Relaxed structures: amorphous Ni41Fe28Ta18Hf13

A learned potential made each cell by melting and quenching, and DFT then relaxed it at 0 K.

A cell of the glass, with its volume free (28 Fe, 13 Hf, 41 Ni and 18 Ta atoms), relaxed in r2SCAN:
100
Lattice="11.0766 0 0 0 11.0766 0 0 0 11.0766" pbc="T T T"
Ni 4.202 4.757 0.048
Ta 2.738 2.438 0.065
Fe 6.741 5.219 0.429
Hf 5.191 7.311 0.426
Ni 1.211 8.89 0.469
Hf 11.005 0.305 0.698
Ni 1.594 4.568 0.696
Ni 9.755 8.941 0.703
Fe 8.939 4.354 0.777
Ni 5.299 9.869 0.99
Fe 2.876 10.98 0.97
Hf 11.002 6.588 1.157
Ni 7.346 8.685 1.442
Ni 6.576 0.881 1.491
Fe 8.821 1.951 1.509
Ni 2.859 6.462 1.574
Fe 4.418 1.569 2.037
Fe 3.463 3.828 2.187
Ta 3.233 8.918 2.241
Ni 1.807 1.536 2.283
Fe 8.427 10.599 2.303
Ni 5.088 5.609 2.357
Hf 11.071 3.256 2.507
Fe 6.287 3.563 2.537
Hf 7.792 6.323 2.473
Ni 1.151 10.286 2.774
Ni 1.209 7.785 2.993
Ni 5.48 8.009 3
Ni 8.8 3.982 3.249
Ni 1.625 5.229 3.245
Ni 10.131 0.678 3.327
Ni 10.315 5.914 3.35
Ta 10.122 8.979 3.336
Ta 5.735 10.437 3.342
Fe 7.543 1.743 3.553
Fe 3.254 0.176 3.76
Ni 7.729 8.498 3.87
Ta 3.447 6.799 4.175
Ta 2.386 2.939 4.352
Fe 4.535 4.447 4.485
Ni 6.237 6.308 4.529
Fe 0.94 0.919 4.668
Ta 5.129 2.012 4.693
Ni 4.006 9.092 4.9
Ta 8.085 10.765 4.973
Ta 7.215 4.084 5.098
Fe 0.032 4.381 5.052
Fe 0.721 6.897 5.109
Ta 1.631 9.388 5.247
Ta 9.519 2.245 5.346
Hf 9.073 6.695 5.354
Ni 10.423 10.568 5.632
Ni 2.354 5.126 5.746
Ta 6.228 8.446 5.789
Ni 5.363 10.83 5.787
Fe 2.957 0.745 6.031
Fe 7.107 1.492 6.269
Ni 8.645 8.884 6.516
Fe 3.42 3.184 6.628
Ta 4.725 6.054 6.634
Ta 0.751 2.472 6.806
Fe 9.509 4.542 6.79
Ni 2.636 7.509 6.755
Ni 5.589 3.68 6.926
Fe 7.314 5.62 7.036
Fe 10.971 8.498 7.082
Fe 5.034 1.32 7.482
Ni 1.063 10.806 7.478
Hf 0.688 5.818 7.598
Ni 6.86 10.241 7.563
Hf 3.887 9.769 7.734
Hf 9.384 0.381 7.85
Ta 7.735 3.066 7.957
Fe 9.216 6.728 8.12
Ni 6.755 7.714 8.094
Fe 3.297 4.83 8.366
Ta 2.707 1.492 8.466
Fe 10.277 3.349 8.593
Fe 4.427 7.361 8.795
Ni 1.706 8.676 8.798
Ni 8.734 9.047 8.86
Ni 6.84 1.077 8.971
Ni 4.736 2.957 9.243
Ta 5.892 5.318 9.187
Ni 0.358 1.396 9.35
Ni 1.453 3.74 9.332
Ni 10.8 10.061 9.542
Ni 8.385 4.747 9.564
Fe 10.778 7.701 9.679
Ni 5.948 9.272 9.701
Ni 2.004 10.78 9.903
Fe 10.665 5.315 10.044
Ni 8.926 1.968 10.111
Hf 2.279 6.543 10.182
Ta 4.739 0.382 10.267
Hf 8.167 7.232 10.534
Ni 3.533 9.049 10.507
Hf 7.939 10.661 10.724
Hf 6.552 2.783 10.966
Fe 10.854 3.055 11.027

A cell of the glass, with its volume free (28 Fe, 13 Hf, 41 Ni and 18 Ta atoms), relaxed in r2SCAN:
100
Lattice="11.0934 0 0 0 11.0934 0 0 0 11.0934" pbc="T T T"
Fe 3.387 3.578 0.003
Ta 2.776 10.099 0.074
Hf 9.303 6.562 0.168
Ni 2.444 7.542 0.189
Ta 5.176 7.996 0.157
Ni 5.753 3.588 0.321
Ni 7.36 10.117 0.346
Ni 10.609 4.24 0.53
Fe 0.371 0.019 0.607
Ni 4.297 1.292 0.653
Ni 4.277 5.795 1.002
Fe 9.24 0.852 1.282
Ni 7.531 7.903 1.328
Ta 1.867 2.038 1.363
Fe 8.459 3.08 1.53
Hf 1.723 5.325 1.605
Ta 5.264 10.329 1.685
Hf 6.803 5.446 1.907
Ni 11.042 7.135 1.99
Fe 1.037 9.168 2.052
Fe 6.997 0.952 2.16
Hf 9.296 9.625 2.326
Ni 2.758 10.889 2.408
Fe 10.686 2.721 2.494
Ni 9.784 4.952 2.463
Ta 3.446 8.193 2.472
Hf 4.148 3.716 2.608
Ni 0.158 0.414 2.917
Ni 6.553 3.08 2.933
Ni 4.613 1.346 3.118
Ni 4.871 6.22 3.375
Ta 8.911 6.905 3.429
Ta 6.244 8.344 3.43
Ni 1.668 3.433 3.524
Fe 8.863 1.395 3.634
Ni 1.727 7.289 3.829
Ni 7.129 10.595 4.048
Ni 2.296 1.273 4.158
Fe 10.729 8.265 4.299
Ta 8.383 4.046 4.354
Ni 2.86 5.266 4.406
Hf 0.153 5.272 4.57
Hf 4.359 10.429 4.589
Ni 0.043 1.994 4.731
Hf 1.367 10.034 4.697
Ni 9.863 10.695 4.837
Ni 3.634 2.958 5.049
Fe 5.484 4.504 4.976
Ni 8.409 8.773 5.035
Hf 6.309 1.778 5.148
Ta 4.043 7.494 5.346
Hf 7.022 6.521 5.666
Ni 1.358 3.522 6.074
Ni 9.684 6.796 6.143
Fe 1.161 7.48 6.146
Fe 6.242 9.188 6.124
Ta 9.232 1.971 6.269
Fe 7.97 10.85 6.402
Fe 3.311 4.862 6.636
Ni 0.197 0.437 6.68
Hf 2.653 1.21 6.744
Fe 7.259 3.904 6.673
Ni 9.834 4.362 6.713
Ta 10.305 9.183 6.968
Fe 4.915 3.091 7.116
Fe 4.08 9.435 7.097
Ni 5.177 0.35 7.172
Fe 1.8 9.486 7.246
Ni 5.406 5.509 7.445
Ni 8.074 8.167 7.441
Ni 3.066 7.091 7.515
Ta 0.81 5.495 7.771
Fe 6.951 1.601 7.853
Fe 0.201 2.596 8.075
Ni 2.583 3.394 8.326
Ta 5.676 7.749 8.319
Fe 9.376 0.63 8.434
Ta 8.128 5.705 8.362
Ni 8.695 3.023 8.571
Ni 7.562 10.2 8.651
Ni 10.01 7.366 8.831
Ni 3.202 10.952 8.765
Fe 1.223 7.974 8.949
Fe 6.317 3.805 9.002
Ta 0.635 10.779 9.091
Ta 4.472 2.002 9.35
Fe 10.22 4.638 9.311
Fe 3.487 8.584 9.257
Hf 3.592 5.681 9.598
Ta 5.425 10.394 9.747
Fe 7.645 8.141 9.855
Ni 1.958 1.567 10.004
Fe 1.299 3.924 10.162
Ni 6.35 5.898 10.333
Ni 0.63 6.236 10.418
Fe 9.477 10.192 10.377
Hf 7.292 1.536 10.531
Ta 10.36 2.072 10.482
Ni 8.146 4.218 10.647
Ni 0.116 8.655 10.975

A cell of the glass, with its volume free (28 Fe, 13 Hf, 41 Ni and 18 Ta atoms), relaxed in r2SCAN:
100
Lattice="11.0788 0 0 0 11.0788 0 0 0 11.0788" pbc="T T T"
Ni 7.024 4.696 0.023
Ta 9.202 0.7 0.138
Ni 4.914 9.175 0.081
Fe 3.092 1.775 0.185
Hf 0.475 9.288 0.26
Ni 6.93 10.511 0.405
Ni 6.86 2.129 0.576
Ni 8.872 6.107 0.941
Fe 0.812 0.673 1.009
Fe 2.919 10.497 0.96
Hf 4.768 3.895 1.237
Ni 1.938 5.581 1.314
Ni 10.183 2.619 1.417
Ta 8.797 8.759 1.38
Fe 5.131 6.449 1.469
Fe 0.029 7.044 1.513
Ta 1.583 3.159 1.639
Hf 2.932 7.905 1.742
Hf 5.051 0.713 1.787
Hf 8.045 3.907 2.161
Ta 6.071 8.902 2.222
Fe 7.197 6.651 2.518
Ni 10.162 10.417 2.514
Hf 7.964 0.667 2.722
Fe 10.76 4.758 2.728
Fe 1.363 9.721 2.719
Fe 2.539 0.793 2.961
Ni 5.992 2.609 3.118
Fe 0.134 1.298 3.236
Fe 3.542 2.878 3.403
Fe 9.463 6.696 3.375
Ni 4.002 9.909 3.378
Ta 3.146 5.349 3.648
Ni 5.737 5.024 3.694
Fe 0.911 6.567 3.744
Ni 4.814 7.44 3.829
Ni 8.262 8.967 3.835
Ni 9.539 2.769 3.952
Ni 10.79 8.665 3.991
Ni 1.271 3.282 4.184
Ni 4.694 1.017 4.48
Fe 8.399 4.888 4.645
Ta 2.607 8.285 4.689
Ni 1.099 10.711 4.822
Ta 6.993 6.989 5.018
Hf 6.171 10.231 5.009
Ta 7.185 2.15 5.194
Hf 9.47 10.921 5.217
Ni 4.792 3.28 5.323
Fe 2.523 1.558 5.356
Ni 11.072 1.76 5.587
Ta 10.94 4.735 5.603
Ni 9.581 7.365 5.74
Fe 4.412 5.879 5.842
Ni 3.44 10.381 5.89
Ni 6.581 4.552 6.112
Fe 1.844 6.234 6.065
Fe 0.522 8.799 6.216
Fe 9.142 3.169 6.339
Ni 5.051 8.326 6.35
Ni 7.747 8.898 6.39
Ta 2.68 3.891 6.542
Ni 7.49 0.451 7.013
Fe 8.619 5.557 7.022
Ta 1.241 0.163 7.318
Hf 4.953 1.316 7.284
Ni 0.777 2.651 7.502
Ta 2.823 8.142 7.526
Ni 4.808 3.95 7.768
Ta 6.157 6.454 7.79
Ta 9.716 9.501 7.778
Hf 10.891 6.754 8.041
Ta 9.467 1.374 8.144
Ni 3.39 5.877 8.211
Ni 1.165 4.818 8.309
Ni 3.713 10.306 8.295
Fe 10.027 3.996 8.376
Ni 8.284 7.628 8.439
Hf 7.25 3.481 8.485
Hf 6.408 9.683 8.511
Ni 2.915 2.021 8.638
Fe 0.916 9.029 8.751
Fe 4.733 7.828 9.21
Fe 7.134 1.025 9.493
Ni 8.608 5.565 9.558
Ni 10.804 10.96 9.594
Fe 5.277 5.227 9.79
Fe 2.088 0.019 9.867
Ni 5.077 2.707 9.901
Ta 0.529 2.255 9.987
Ni 8.662 9.639 10.013
Fe 4.759 0.317 10.129
Hf 2.697 4.272 10.1
Ni 2.819 8.85 10.188
Ni 1.308 6.899 10.27
Fe 9.841 7.545 10.34
Ni 8.941 3.09 10.398
Ta 6.916 7.395 10.686
Ni 3.646 6.567 10.778
Ta 10.781 4.874 10.946

A cell of the glass, with its volume free (28 Fe, 13 Hf, 41 Ni and 18 Ta atoms), relaxed in r2SCAN:
100
Lattice="11.0721 0 0 0 11.0721 0 0 0 11.0721" pbc="T T T"
Fe 6.403 2.796 0.024
Ni 10.53 5.75 0.032
Hf 9.789 8.211 0.036
Ni 8.757 2.568 0.313
Hf 9.744 0.245 0.442
Ni 3.296 0.388 0.539
Ta 1.734 7.03 0.476
Ni 7.203 0.663 0.844
Ni 2.531 4.516 0.801
Ta 8.217 4.998 0.755
Ta 5.327 9.967 1.035
Ni 4.589 7.385 1.214
Hf 1.258 9.983 1.263
Hf 5.075 4.764 1.414
Ni 7.912 9.397 1.458
Fe 1.626 1.806 1.582
Fe 4.885 1.784 1.754
Fe 7.004 7.185 2.073
Fe 10.136 2.501 2.186
Fe 0.472 4.805 2.156
Ta 9.553 6.8 2.561
Fe 3.163 8.654 2.596
Ni 10.214 9.418 2.638
Ni 3.071 3.326 2.741
Ni 2.733 5.985 2.739
Ni 0.795 7.654 2.656
Hf 7.371 2.507 2.789
Ni 8.873 0.338 2.964
Ni 6.624 10.963 3.001
Ni 6.998 5.085 3.14
Ni 5.75 8.847 3.164
Hf 3.061 0.288 3.344
Fe 0.221 0.574 3.254
Fe 9.43 4.368 3.415
Ni 5.173 3.632 3.772
Ta 4.882 6.711 3.824
Fe 8.144 8.908 3.842
Ta 0.87 2.96 4.009
Ni 5.217 1.181 4.155
Fe 1.101 9.704 4.263
Ni 0.4 5.598 4.378
Fe 9.585 2.177 4.612
Ta 2.064 7.48 4.796
Ni 10.413 7.978 4.764
Ta 8.188 6.394 4.883
Fe 4.086 9.093 4.866
Ni 3.219 2.27 5.03
Ta 3.153 4.765 4.978
Ni 7.528 1.131 5.128
Ni 7.685 3.778 5.139
Ta 9.784 10.663 5.279
Ta 6.445 10.059 5.446
Ni 5.808 5.193 5.536
Fe 9.946 4.41 5.804
Ni 6.114 7.588 6.034
Ta 1.532 0.607 6.108
Hf 5.533 2.621 6.119
Ni 4.129 0.214 6.168
Fe 8.515 8.597 6.272
Fe 1.432 3.596 6.377
Ni 3.869 6.762 6.4
Fe 2.503 9.376 6.591
Fe 10.742 2.168 6.671
Fe 1.045 6.158 6.677
Ni 9.751 6.657 7.041
Ta 0.244 8.74 7.028
Hf 8.329 2.3 7.277
Ni 4.68 9.119 7.272
Hf 7.454 5.556 7.546
Ni 8.253 10.661 7.51
Ni 3.469 2.269 7.607
Fe 5.078 4.642 7.829
Ta 5.888 0.181 8.043
Ta 2.778 4.802 8.008
Fe 6.955 8.647 8.118
Ta 10.647 -0.001 8.327
Hf 10.507 4.56 8.389
Fe 5.15 6.918 8.397
Fe 1.293 2.27 8.493
Ta 2.589 7.775 8.615
Ni 6.001 2.649 8.709
Ni 9.349 8.705 8.67
Hf 2.889 10.861 8.87
Ni 0.142 7.049 9.078
Ni 9.994 2.094 9.317
Ni 8.155 3.769 9.451
Ni 7.808 1.173 9.601
Ni 8.741 6.336 9.553
Fe 5.058 9.114 9.657
Ni 0.704 9.354 9.826
Ni 1.527 5.197 9.888
Fe 6.096 4.927 9.952
Fe 7.456 9.965 10.125
Ni 5.338 0.713 10.323
Hf 3.596 2.767 10.31
Fe 3.96 6.052 10.295
Ni 1.071 0.817 10.407
Ta 6.68 7.369 10.646
Fe 3.126 8.897 10.858
Hf 0.282 3.267 11.027
